Relaxed structures: bilayer Zr3Te2

The layers stand free in vacuum.

The bilayer (4 Te and 6 Zr atoms), relaxed in r2SCAN+rVV10:
10
Lattice="3.7517 0 0 0 3.7517 0 0 0 30.24" pbc="T T F"
Te 1.876 1.876 7.535
Zr 0 0 8.8
Zr 1.876 1.876 10.567
Zr 0 0 12.355
Te 1.876 1.876 13.6
Te 0 0 16.64
Zr 1.876 1.876 17.885
Zr 0 0 19.673
Zr 1.876 1.876 21.44
Te 0 0 22.705

One layer alone (2 Te and 3 Zr atoms), relaxed in r2SCAN+rVV10:
5
Lattice="3.7517 0 0 0 3.7517 0 0 0 30.24" pbc="T T F"
Te 0 0 16.634
Zr 1.876 1.876 17.897
Zr 0 0 19.668
Zr 1.876 1.876 21.44
Te 0 0 22.703
